Relaxed structures from a DFT study of an adlayer of CHC on Si-terminated MnP-type RhSi(011) (axes b < a < c)

They can include metastable forms and reference structures, such as a clean host or a free molecule. Learned potentials proposed many of the starting structures, and made any amorphous part.

A slab (C28H14Rh48Si48), relaxed in rev-vdW-DF2 with the first 48 atoms held:
138
Lattice="13.2151 0 0 -5.5688 11.9845 0 0 0 25" pbc="T T F"
Si 12.645 1.027 6
Si 5.431 1.414 6
Si 7.949 4.023 6
Si 0.735 4.41 6
Si 3.253 7.019 6
Si 9.255 7.406 6
Si -1.443 10.016 6
Si 4.559 10.403 6
Rh 10.353 0.718 6.726
Rh 1.421 2.201 6.726
Rh 5.657 3.714 6.726
Rh 9.94 5.197 6.726
Rh 0.961 6.71 6.726
Rh 5.244 8.194 6.726
Rh -3.735 9.707 6.726
Rh 0.548 11.19 6.726
Rh 3.475 0.243 6.992
Rh 7.711 1.756 6.992
Rh -1.221 3.239 6.992
Rh 3.015 4.752 6.992
Rh 7.298 6.235 6.992
Rh -1.681 7.748 6.992
Rh 2.602 9.231 6.992
Rh 6.838 10.744 6.992
Si 3.701 2.543 7.718
Si 9.702 2.93 7.718
Si -0.995 5.539 7.718
Si 5.006 5.926 7.718
Si 7.524 8.535 7.718
Si 0.31 8.922 7.718
Si 2.828 11.531 7.718
Si -4.386 11.918 7.718
Si 0.161 2.173 8.795
Si 6.162 2.559 8.795
Si 8.68 5.169 8.795
Si 1.466 5.556 8.795
Si 3.984 8.165 8.795
Si -3.23 8.552 8.795
Si -0.712 11.161 8.795
Si 5.289 11.548 8.795
Rh 6.848 0.35 9.521
Rh 11.084 1.863 9.521
Rh 2.152 3.346 9.521
Rh 6.388 4.859 9.521
Rh -2.544 6.343 9.521
Rh 1.692 7.856 9.521
Rh 5.975 9.339 9.521
Rh -3.004 10.852 9.521
Rh -0.465 4.395 9.715
Rh 7.56 11.909 9.7
Rh 4.221 1.396 9.78
Rh 8.445 2.929 9.797
Rh 3.751 5.911 9.786
Rh 8.046 7.393 9.808
Rh -0.947 8.901 9.793
Rh 3.337 10.369 9.752
Si 9.137 0.704 10.456
Si 1.91 1.085 10.452
Si 4.439 3.691 10.501
Si 10.473 4.066 10.496
Si -0.254 6.67 10.506
Si 5.743 7.089 10.504
Si 8.236 9.714 10.486
Si 1.04 10.081 10.488
Si 5.649 0.403 11.589
Si 0.921 3.382 11.629
Si 6.923 3.799 11.601
Si 9.464 6.361 11.601
Si 2.231 6.771 11.583
Si -2.458 9.758 11.586
Si 11.655 0.82 11.701
Si 4.809 9.421 11.661
Rh -1.384 3.173 12.204
Rh 2.475 9.088 12.248
Rh 6.838 10.571 12.178
Rh 3.337 0.06 12.281
Rh 7.623 1.571 12.321
Rh 2.925 4.561 12.297
Rh -1.771 7.542 12.323
Rh 0.712 1.127 12.421
Rh 7.153 6.087 12.357
Rh 4.111 11.597 12.405
Rh 9.183 4.123 12.538
Rh 4.486 7.118 12.518
Rh 8.831 8.576 12.529
Rh -0.175 10.131 12.548
Rh 4.995 2.602 12.55
Rh 0.32 5.626 12.572
Si 9.965 1.931 13.279
Si 2.696 2.254 13.328
Si 6.543 8.368 13.319
Si -4.278 10.928 13.327
Si 1.885 11.262 13.318
Si 5.152 4.944 13.38
Si -1.939 5.219 13.386
Si 0.472 7.947 13.389
C 3.069 8.222 13.914
C 6.575 1.749 13.972
C 1.9 4.792 13.962
C 7.797 5.18 13.987
C -2.822 7.791 13.97
C -1.601 11.233 13.95
C 5.644 1.861 14.79
C 8.3 4.339 14.758
C 1.003 4.923 14.811
C 3.566 7.45 14.752
C 9.465 7.978 14.779
C -1.032 10.534 14.806
C 10.318 1.647 15.043
C 2.533 2.21 15.148
C 6.323 8.528 15.125
C -4.381 11.012 15.143
C 2.077 11.174 15.128
C 5.152 4.852 15.211
C -2.061 5.217 15.215
C 0.462 7.878 15.221
H 4.996 1.882 15.646
H 8.576 3.742 15.609
H 3.85 6.894 15.624
H 8.835 8.056 15.646
H 0.386 4.955 15.688
H -0.68 10.041 15.692
C 10.63 1.418 16.199
C 6.204 8.647 16.332
C 2.311 11.027 16.314
C -4.608 11.101 16.337
C 2.458 2.097 16.359
C 5.071 4.8 16.426
C -2.09 5.123 16.43
C 0.354 7.831 16.434
H 10.915 1.204 17.209
H 2.368 2.001 17.421
H 6.076 8.758 17.389
H 2.521 10.899 17.356
H -4.798 11.18 17.387
H 5.017 4.738 17.494
H -2.146 5.05 17.497
H 0.269 7.775 17.5

A slab (C28H14Rh48Si48), relaxed in rev-vdW-DF2 with the first 48 atoms held:
138
Lattice="13.2151 0 0 -5.5688 11.9845 0 0 0 25" pbc="T T F"
Si 12.645 1.027 6
Si 5.431 1.414 6
Si 7.949 4.023 6
Si 0.735 4.41 6
Si 3.253 7.019 6
Si 9.255 7.406 6
Si -1.443 10.016 6
Si 4.559 10.403 6
Rh 10.353 0.718 6.726
Rh 1.421 2.201 6.726
Rh 5.657 3.714 6.726
Rh 9.94 5.197 6.726
Rh 0.961 6.71 6.726
Rh 5.244 8.194 6.726
Rh -3.735 9.707 6.726
Rh 0.548 11.19 6.726
Rh 3.475 0.243 6.992
Rh 7.711 1.756 6.992
Rh -1.221 3.239 6.992
Rh 3.015 4.752 6.992
Rh 7.298 6.235 6.992
Rh -1.681 7.748 6.992
Rh 2.602 9.231 6.992
Rh 6.838 10.744 6.992
Si 3.701 2.543 7.718
Si 9.702 2.93 7.718
Si -0.995 5.539 7.718
Si 5.006 5.926 7.718
Si 7.524 8.535 7.718
Si 0.31 8.922 7.718
Si 2.828 11.531 7.718
Si -4.386 11.918 7.718
Si 0.161 2.173 8.795
Si 6.162 2.559 8.795
Si 8.68 5.169 8.795
Si 1.466 5.556 8.795
Si 3.984 8.165 8.795
Si -3.23 8.552 8.795
Si -0.712 11.161 8.795
Si 5.289 11.548 8.795
Rh 6.848 0.35 9.521
Rh 11.084 1.863 9.521
Rh 2.152 3.346 9.521
Rh 6.388 4.859 9.521
Rh -2.544 6.343 9.521
Rh 1.692 7.856 9.521
Rh 5.975 9.339 9.521
Rh -3.004 10.852 9.521
Rh -0.467 4.4 9.723
Rh 4.226 1.397 9.788
Rh 8.447 2.925 9.802
Rh 3.75 5.911 9.796
Rh 8.047 7.394 9.815
Rh -0.946 8.897 9.795
Rh 3.334 10.386 9.784
Rh 7.559 11.897 9.761
Si 9.154 0.711 10.482
Si 1.919 1.087 10.456
Si 4.439 3.691 10.502
Si 10.474 4.069 10.507
Si -0.257 6.673 10.511
Si 5.749 7.062 10.481
Si 8.245 9.712 10.496
Si 1.035 10.076 10.502
Si 5.672 0.398 11.594
Si 0.921 3.396 11.63
Si 6.932 3.783 11.596
Si 9.482 6.371 11.602
Si 2.224 6.785 11.593
Si 4.751 9.399 11.551
Si -2.434 9.768 11.577
Si 11.656 0.872 11.668
Rh -1.379 3.19 12.228
Rh 3.353 0.07 12.293
Rh 7.656 1.567 12.335
Rh 2.928 4.572 12.305
Rh 2.482 9.084 12.303
Rh 6.771 10.6 12.285
Rh 0.719 1.136 12.428
Rh 7.163 6.063 12.377
Rh -1.772 7.564 12.351
Rh 5.003 2.59 12.548
Rh 4.508 7.111 12.515
Rh 8.821 8.607 12.53
Rh 4.161 11.575 12.475
Rh 9.194 4.142 12.55
Rh 0.313 5.631 12.576
Rh -0.157 10.145 12.571
Si 6.544 8.258 13.174
Si 9.968 1.975 13.3
Si 2.699 2.269 13.323
Si -4.205 10.956 13.311
Si 5.141 4.917 13.378
Si -1.938 5.239 13.402
Si 0.474 7.95 13.396
Si 1.91 11.262 13.363
C 6.588 1.75 13.98
C 1.902 4.804 13.969
C 7.806 5.15 14.006
C -2.848 7.828 13.983
C 3.154 8.265 13.959
C -1.595 11.239 13.968
C 6.048 9.68 14.213
C 5.598 10.873 14.281
C 5.653 1.86 14.793
C 8.291 4.343 14.818
C 1.009 4.931 14.822
C 3.739 7.566 14.803
C 9.426 8.001 14.784
C -1.048 10.533 14.832
H 5.429 11.698 14.97
C 10.256 1.83 15.104
C 2.528 2.205 15.143
C -4.391 10.999 15.131
C 5.137 4.848 15.212
C -2.059 5.279 15.232
C 0.512 7.883 15.228
C 2.05 11.211 15.183
H 5 1.877 15.645
H 8.577 3.75 15.666
H 0.393 4.97 15.7
H 4.064 7.051 15.688
H 8.837 8.064 15.68
H -0.704 10.029 15.716
C 10.497 1.734 16.296
C 2.442 2.062 16.349
C -4.668 11.039 16.317
C 5.042 4.801 16.426
C -2.078 5.242 16.45
C 0.44 7.852 16.443
C 2.245 11.104 16.381
H 10.722 1.659 17.341
H 2.344 1.939 17.408
H 2.415 11.011 17.434
H -4.896 11.078 17.363
H 4.97 4.738 17.493
H -2.122 5.223 17.52
H 0.394 7.809 17.512

A slab (C28H14Rh48Si48), relaxed in rev-vdW-DF2 with the first 48 atoms held:
138
Lattice="13.2151 0 0 -5.5688 11.9845 0 0 0 25" pbc="T T F"
Si 12.645 1.027 6
Si 5.431 1.414 6
Si 7.949 4.023 6
Si 0.735 4.41 6
Si 3.253 7.019 6
Si 9.255 7.406 6
Si -1.443 10.016 6
Si 4.559 10.403 6
Rh 10.353 0.718 6.726
Rh 1.421 2.201 6.726
Rh 5.657 3.714 6.726
Rh 9.94 5.197 6.726
Rh 0.961 6.71 6.726
Rh 5.244 8.194 6.726
Rh -3.735 9.707 6.726
Rh 0.548 11.19 6.726
Rh 3.475 0.243 6.992
Rh 7.711 1.756 6.992
Rh -1.221 3.239 6.992
Rh 3.015 4.752 6.992
Rh 7.298 6.235 6.992
Rh -1.681 7.748 6.992
Rh 2.602 9.231 6.992
Rh 6.838 10.744 6.992
Si 3.701 2.543 7.718
Si 9.702 2.93 7.718
Si -0.995 5.539 7.718
Si 5.006 5.926 7.718
Si 7.524 8.535 7.718
Si 0.31 8.922 7.718
Si 2.828 11.531 7.718
Si -4.386 11.918 7.718
Si 0.161 2.173 8.795
Si 6.162 2.559 8.795
Si 8.68 5.169 8.795
Si 1.466 5.556 8.795
Si 3.984 8.165 8.795
Si -3.23 8.552 8.795
Si -0.712 11.161 8.795
Si 5.289 11.548 8.795
Rh 6.848 0.35 9.521
Rh 11.084 1.863 9.521
Rh 2.152 3.346 9.521
Rh 6.388 4.859 9.521
Rh -2.544 6.343 9.521
Rh 1.692 7.856 9.521
Rh 5.975 9.339 9.521
Rh -3.004 10.852 9.521
Rh -0.949 8.921 9.728
Rh 3.337 10.371 9.747
Rh 7.568 11.922 9.727
Rh 4.213 1.396 9.776
Rh 8.445 2.922 9.788
Rh -0.47 4.4 9.796
Rh 3.75 5.908 9.797
Rh 8.042 7.381 9.759
Si 9.132 0.696 10.454
Si 1.903 1.084 10.497
Si 4.44 3.686 10.509
Si 10.444 4.095 10.496
Si -0.292 6.717 10.507
Si 5.749 7.097 10.481
Si 8.22 9.713 10.485
Si 1.03 10.079 10.48
Si 5.64 0.395 11.576
Si 11.644 0.772 11.635
Si 0.955 3.37 11.594
Si 6.934 3.788 11.593
Si 2.228 6.754 11.588
Si -2.452 9.738 11.635
Si 9.524 6.416 11.669
Si 4.821 9.423 11.657
Rh -1.658 7.558 12.237
Rh 2.481 9.075 12.232
Rh 6.836 10.563 12.231
Rh 3.349 0.074 12.284
Rh 7.618 1.558 12.283
Rh -1.346 3.086 12.325
Rh 2.937 4.539 12.328
Rh 7.18 6.104 12.274
Rh 8.83 8.589 12.421
Rh 4.115 11.605 12.415
Rh 9.186 4.105 12.511
Rh 0.33 5.574 12.54
Rh 4.487 7.101 12.499
Rh 0.709 1.133 12.563
Rh 5.02 2.61 12.558
Rh -0.159 10.137 12.553
Si 9.874 1.905 13.327
Si -1.965 5.347 13.324
Si 6.56 8.327 13.28
Si -4.236 10.883 13.34
Si 1.884 11.247 13.313
Si 2.753 2.249 13.386
Si 5.182 4.953 13.372
Si 0.449 7.938 13.378
C 7.796 5.23 13.93
C 3.116 8.244 13.897
C -1.539 11.262 13.95
C 6.609 1.741 13.957
C -0.705 2.213 13.973
C 1.875 4.746 13.975
C 8.301 4.428 14.736
C 3.656 7.498 14.732
C -0.218 1.399 14.78
C 5.725 1.869 14.818
C 0.936 4.871 14.782
C -0.954 10.568 14.8
C -2.175 5.505 15.132
C 6.512 8.333 15.1
C 2.099 11.117 15.117
C 9.898 1.764 15.15
C 2.676 2.189 15.218
C 5.181 4.866 15.203
C 0.521 7.86 15.206
C -4.125 10.685 15.152
H 0.055 0.82 15.642
H 8.588 3.854 15.598
H 0.288 4.899 15.638
H 3.967 6.971 15.614
H 5.101 1.911 15.69
H -0.599 10.083 15.69
C -2.28 5.645 16.338
C 6.555 8.304 16.317
C 2.345 10.885 16.287
C 9.832 1.683 16.364
C 2.656 2.059 16.429
C 5.079 4.811 16.415
C 0.464 7.825 16.423
C -4.155 10.531 16.361
H 2.575 10.68 17.312
H 9.786 1.59 17.429
H -2.399 5.781 17.394
H 6.592 8.28 17.387
H -4.16 10.372 17.42
H 2.615 1.949 17.493
H 5.003 4.744 17.482
H 0.432 7.777 17.492

A slab (C32H16Rh48Si48), relaxed in rev-vdW-DF2 with the first 48 atoms held:
144
Lattice="13.2151 0 0 -5.5688 11.9845 0 0 0 25" pbc="T T F"
Si 12.645 1.027 6
Si 5.431 1.414 6
Si 7.949 4.023 6
Si 0.735 4.41 6
Si 3.253 7.019 6
Si 9.255 7.406 6
Si -1.443 10.016 6
Si 4.559 10.403 6
Rh 10.353 0.718 6.726
Rh 1.421 2.201 6.726
Rh 5.657 3.714 6.726
Rh 9.94 5.197 6.726
Rh 0.961 6.71 6.726
Rh 5.244 8.194 6.726
Rh -3.735 9.707 6.726
Rh 0.548 11.19 6.726
Rh 3.475 0.243 6.992
Rh 7.711 1.756 6.992
Rh -1.221 3.239 6.992
Rh 3.015 4.752 6.992
Rh 7.298 6.235 6.992
Rh -1.681 7.748 6.992
Rh 2.602 9.231 6.992
Rh 6.838 10.744 6.992
Si 3.701 2.543 7.718
Si 9.702 2.93 7.718
Si -0.995 5.539 7.718
Si 5.006 5.926 7.718
Si 7.524 8.535 7.718
Si 0.31 8.922 7.718
Si 2.828 11.531 7.718
Si -4.386 11.918 7.718
Si 0.161 2.173 8.795
Si 6.162 2.559 8.795
Si 8.68 5.169 8.795
Si 1.466 5.556 8.795
Si 3.984 8.165 8.795
Si -3.23 8.552 8.795
Si -0.712 11.161 8.795
Si 5.289 11.548 8.795
Rh 6.848 0.35 9.521
Rh 11.084 1.863 9.521
Rh 2.152 3.346 9.521
Rh 6.388 4.859 9.521
Rh -2.544 6.343 9.521
Rh 1.692 7.856 9.521
Rh 5.975 9.339 9.521
Rh -3.004 10.852 9.521
Rh 4.217 1.395 9.788
Rh 8.442 2.929 9.772
Rh -0.479 4.389 9.791
Rh 3.753 5.911 9.789
Rh 8.045 7.397 9.796
Rh -0.946 8.906 9.795
Rh 3.354 10.393 9.798
Rh 7.567 11.895 9.817
Si 9.131 0.734 10.408
Si 1.917 1.085 10.502
Si 4.445 3.69 10.494
Si 10.436 4.089 10.491
Si -0.251 6.685 10.494
Si 5.746 7.079 10.496
Si 1.051 10.067 10.49
Si 8.227 9.692 10.567
Si 5.643 0.384 11.575
Si 11.645 0.759 11.596
Si 0.954 3.379 11.587
Si 6.933 3.787 11.584
Si 9.477 6.391 11.589
Si 2.242 6.775 11.587
Si 4.824 9.363 11.623
Si -2.455 9.775 11.586
Rh 7.635 1.559 12.243
Rh 3.355 0.086 12.309
Rh -1.362 3.049 12.306
Rh 2.944 4.558 12.298
Rh 7.178 6.074 12.301
Rh -1.747 7.556 12.306
Rh 2.479 9.047 12.301
Rh 4.075 11.517 12.424
Rh 5.021 2.595 12.54
Rh 9.22 4.135 12.533
Rh 0.312 5.576 12.538
Rh 4.524 7.117 12.546
Rh -0.163 10.128 12.54
Rh 6.796 10.567 12.464
Rh 0.714 1.151 12.568
Rh 8.859 8.593 12.579
Si 9.84 1.913 13.31
Si 2.762 2.278 13.379
Si 5.176 4.928 13.374
Si -1.951 5.254 13.367
Si 0.485 7.924 13.361
Si 6.59 8.225 13.384
Si -4.167 10.938 13.4
Si 1.879 11.238 13.367
C 6.627 1.72 13.926
C -0.675 2.276 13.973
C 1.908 4.766 13.956
C 7.798 5.201 13.955
C -2.761 7.758 13.978
C 3.113 8.213 13.958
C 5.102 11.079 14.021
C -1.535 11.247 13.961
C 6.162 10.821 14.645
C -0.125 1.562 14.828
C 5.74 1.853 14.784
C 8.285 4.415 14.784
C 0.999 4.893 14.792
C 3.608 7.446 14.8
C -3.658 7.882 14.828
C -0.982 10.506 14.792
C 9.864 1.759 15.133
C 2.719 2.243 15.214
C 5.167 4.815 15.204
C -2.036 5.184 15.198
C 0.47 7.824 15.192
C 6.495 8.103 15.215
C -4.05 10.862 15.239
C 1.964 11.154 15.188
H 6.79 10.696 15.508
H 8.571 3.831 15.638
H 0.232 1.085 15.72
H 5.12 1.883 15.658
H 0.363 4.921 15.655
H 3.892 6.884 15.668
H 8.931 7.897 15.698
H -0.654 9.976 15.666
C 9.771 1.669 16.344
C 2.746 2.144 16.428
C 5.056 4.737 16.414
C -2.051 5.034 16.407
C 0.348 7.767 16.402
C 6.501 7.93 16.421
C 2.095 10.959 16.382
C -4.07 10.826 16.457
H 9.699 1.557 17.406
H 2.225 10.783 17.43
H 2.751 2.065 17.496
H 4.971 4.651 17.478
H -2.087 4.904 17.47
H 0.254 7.699 17.467
H 6.48 7.768 17.48
H -4.038 10.775 17.527

A slab (C32H16Rh48Si48), relaxed in rev-vdW-DF2 with the first 48 atoms held:
144
Lattice="13.2151 0 0 -5.5688 11.9845 0 0 0 25" pbc="T T F"
Si 12.645 1.027 6
Si 5.431 1.414 6
Si 7.949 4.023 6
Si 0.735 4.41 6
Si 3.253 7.019 6
Si 9.255 7.406 6
Si -1.443 10.016 6
Si 4.559 10.403 6
Rh 10.353 0.718 6.726
Rh 1.421 2.201 6.726
Rh 5.657 3.714 6.726
Rh 9.94 5.197 6.726
Rh 0.961 6.71 6.726
Rh 5.244 8.194 6.726
Rh -3.735 9.707 6.726
Rh 0.548 11.19 6.726
Rh 3.475 0.243 6.992
Rh 7.711 1.756 6.992
Rh -1.221 3.239 6.992
Rh 3.015 4.752 6.992
Rh 7.298 6.235 6.992
Rh -1.681 7.748 6.992
Rh 2.602 9.231 6.992
Rh 6.838 10.744 6.992
Si 3.701 2.543 7.718
Si 9.702 2.93 7.718
Si -0.995 5.539 7.718
Si 5.006 5.926 7.718
Si 7.524 8.535 7.718
Si 0.31 8.922 7.718
Si 2.828 11.531 7.718
Si -4.386 11.918 7.718
Si 0.161 2.173 8.795
Si 6.162 2.559 8.795
Si 8.68 5.169 8.795
Si 1.466 5.556 8.795
Si 3.984 8.165 8.795
Si -3.23 8.552 8.795
Si -0.712 11.161 8.795
Si 5.289 11.548 8.795
Rh 6.848 0.35 9.521
Rh 11.084 1.863 9.521
Rh 2.152 3.346 9.521
Rh 6.388 4.859 9.521
Rh -2.544 6.343 9.521
Rh 1.692 7.856 9.521
Rh 5.975 9.339 9.521
Rh -3.004 10.852 9.521
Rh 4.228 1.403 9.797
Rh 8.437 2.924 9.803
Rh -0.479 4.389 9.792
Rh 3.75 5.927 9.773
Rh 8.047 7.396 9.8
Rh -0.94 8.909 9.799
Rh 3.363 10.405 9.81
Rh 7.568 11.894 9.823
Si 4.436 3.729 10.406
Si 9.099 0.745 10.477
Si 1.929 1.073 10.498
Si 10.443 4.083 10.501
Si -0.25 6.684 10.495
Si 5.752 7.081 10.491
Si 1.065 10.064 10.491
Si 8.23 9.69 10.566
Si 5.694 0.367 11.609
Si 11.65 0.755 11.597
Si 0.95 3.368 11.576
Si 6.946 3.756 11.593
Si 9.482 6.377 11.591
Si 2.239 6.771 11.583
Si 4.837 9.361 11.626
Si -2.451 9.767 11.589
Rh 2.944 4.546 12.245
Rh 3.371 0.055 12.311
Rh -1.344 3.044 12.321
Rh 7.173 6.038 12.309
Rh -1.738 7.551 12.308
Rh 2.495 9.034 12.299
Rh 7.667 1.564 12.414
Rh 4.955 2.526 12.42
Rh 4.103 11.504 12.446
Rh 0.323 5.567 12.536
Rh 4.534 7.105 12.532
Rh -0.148 10.108 12.541
Rh 6.814 10.562 12.472
Rh 0.735 1.141 12.564
Rh 9.243 4.135 12.557
Rh 8.858 8.564 12.57
Si 9.898 1.911 13.342
Si 5.153 4.894 13.315
Si 2.767 2.256 13.373
Si -1.932 5.257 13.378
Si 0.493 7.909 13.366
Si 6.591 8.21 13.377
Si -4.149 10.919 13.389
Si 1.911 11.188 13.378
C 1.938 4.715 13.927
C 5.989 2.047 14
C -0.611 2.288 13.977
C 7.854 5.237 13.97
C -2.756 7.75 13.978
C 3.119 8.172 13.95
C 5.14 11.074 14.043
C -1.492 11.251 13.96
C 7.046 1.744 14.61
C 6.205 10.826 14.661
C -0.011 1.595 14.818
C 8.396 4.505 14.815
C 1.052 4.863 14.783
C 3.608 7.391 14.783
C -3.66 7.876 14.82
C -0.916 10.535 14.797
C 5.188 4.734 15.136
C 10.041 1.773 15.172
C 2.889 2.183 15.194
C -1.975 5.202 15.213
C 0.476 7.809 15.195
C 6.488 8.089 15.208
C -4.012 10.842 15.225
C 2.021 11.029 15.198
H 7.674 1.593 15.47
H 6.845 10.706 15.517
H 3.891 6.813 15.641
H 0.378 1.144 15.711
H 8.743 4.007 15.699
H 0.434 4.907 15.659
H 8.927 7.896 15.69
H -0.576 10.028 15.68
C 5.11 4.643 16.348
C 10.029 1.71 16.389
C 3.056 2.006 16.386
C -1.949 5.079 16.425
C 0.351 7.75 16.405
C 6.485 7.91 16.414
C -4.02 10.817 16.444
C 2.21 10.81 16.381
H 3.224 1.851 17.432
H 5.051 4.53 17.411
H 2.39 10.599 17.415
H 10.063 1.623 17.456
H -1.946 4.977 17.491
H 0.251 7.682 17.469
H 6.454 7.744 17.471
H -3.977 10.777 17.514

A slab (C32H16Rh48Si48), relaxed in rev-vdW-DF2 with the first 48 atoms held:
144
Lattice="13.2151 0 0 -5.5688 11.9845 0 0 0 25" pbc="T T F"
Si 12.645 1.027 6
Si 5.431 1.414 6
Si 7.949 4.023 6
Si 0.735 4.41 6
Si 3.253 7.019 6
Si 9.255 7.406 6
Si -1.443 10.016 6
Si 4.559 10.403 6
Rh 10.353 0.718 6.726
Rh 1.421 2.201 6.726
Rh 5.657 3.714 6.726
Rh 9.94 5.197 6.726
Rh 0.961 6.71 6.726
Rh 5.244 8.194 6.726
Rh -3.735 9.707 6.726
Rh 0.548 11.19 6.726
Rh 3.475 0.243 6.992
Rh 7.711 1.756 6.992
Rh -1.221 3.239 6.992
Rh 3.015 4.752 6.992
Rh 7.298 6.235 6.992
Rh -1.681 7.748 6.992
Rh 2.602 9.231 6.992
Rh 6.838 10.744 6.992
Si 3.701 2.543 7.718
Si 9.702 2.93 7.718
Si -0.995 5.539 7.718
Si 5.006 5.926 7.718
Si 7.524 8.535 7.718
Si 0.31 8.922 7.718
Si 2.828 11.531 7.718
Si -4.386 11.918 7.718
Si 0.161 2.173 8.795
Si 6.162 2.559 8.795
Si 8.68 5.169 8.795
Si 1.466 5.556 8.795
Si 3.984 8.165 8.795
Si -3.23 8.552 8.795
Si -0.712 11.161 8.795
Si 5.289 11.548 8.795
Rh 6.848 0.35 9.521
Rh 11.084 1.863 9.521
Rh 2.152 3.346 9.521
Rh 6.388 4.859 9.521
Rh -2.544 6.343 9.521
Rh 1.692 7.856 9.521
Rh 5.975 9.339 9.521
Rh -3.004 10.852 9.521
Rh 3.738 5.92 9.72
Rh 4.221 1.407 9.806
Rh 8.439 2.906 9.821
Rh -0.474 4.394 9.801
Rh 8.035 7.381 9.793
Rh -0.945 8.914 9.779
Rh 3.349 10.395 9.801
Rh 7.575 11.901 9.795
Si 1.931 1.077 10.525
Si 4.418 3.743 10.45
Si 10.441 4.072 10.505
Si -0.248 6.704 10.451
Si 5.724 7.077 10.5
Si 8.268 9.676 10.495
Si 1.051 10.081 10.495
Si 9.1 0.706 10.569
Si 5.684 0.387 11.624
Si 11.648 0.771 11.593
Si 0.968 3.352 11.576
Si 6.928 3.736 11.603
Si 9.464 6.356 11.579
Si 2.249 6.798 11.566
Si 4.782 9.381 11.582
Si -2.46 9.76 11.585
Rh 2.966 4.638 12.178
Rh 3.353 0.029 12.337
Rh -1.329 3.055 12.31
Rh 7.154 6.021 12.319
Rh -1.744 7.534 12.265
Rh 2.48 9.058 12.309
Rh 6.774 10.538 12.302
Rh 7.663 1.574 12.472
Rh 4.9 2.517 12.465
Rh 0.335 5.551 12.463
Rh 8.833 8.542 12.534
Rh -0.163 10.105 12.541
Rh 0.73 1.116 12.573
Rh 9.247 4.14 12.575
Rh 4.561 7.164 12.568
Rh 4.155 11.571 12.573
Si 5.141 4.913 13.297
Si 0.467 7.902 13.325
Si 9.923 1.933 13.394
Si -1.905 5.25 13.363
Si 6.579 8.248 13.39
Si -4.227 10.883 13.369
Si 1.884 11.221 13.387
Si 2.813 1.994 13.756
C 2.182 3.725 13.915
C -2.773 7.699 13.935
C 5.966 2.104 14.029
C -0.646 2.249 13.968
C 7.855 5.26 13.986
C 3.119 8.206 13.966
C 5.751 10.723 13.973
C -1.587 11.101 13.96
C 1.611 4.872 14.11
C 7.032 1.849 14.644
C -0.062 1.55 14.817
C 8.456 4.591 14.845
C 3.627 7.455 14.815
C 9.549 7.815 14.789
C -1.116 10.334 14.813
C 4.85 10.849 14.818
H 1.567 5.584 14.937
C 5.089 4.731 15.12
C 10.043 1.849 15.231
C -1.78 5.148 15.184
C 0.496 7.736 15.151
C 6.522 8.152 15.222
C -4.281 10.755 15.193
C 1.778 11.095 15.217
C 3.067 1.609 15.534
H 7.663 1.734 15.508
H 0.256 1.048 15.712
H 8.86 4.154 15.738
H 3.952 6.921 15.687
H 8.92 7.844 15.658
H -0.837 9.764 15.677
H 4.222 10.867 15.688
C 4.922 4.583 16.318
C 10.018 1.806 16.449
C -1.605 4.943 16.371
C 0.423 7.574 16.356
C 6.511 7.963 16.426
C -4.459 10.665 16.394
C 1.764 10.915 16.422
C 3.269 1.415 16.719
H 4.79 4.407 17.366
H -1.442 4.759 17.413
H 0.361 7.426 17.415
H 10.044 1.75 17.519
H 6.481 7.798 17.484
H -4.606 10.576 17.451
H 1.724 10.748 17.48
H 3.463 1.211 17.752
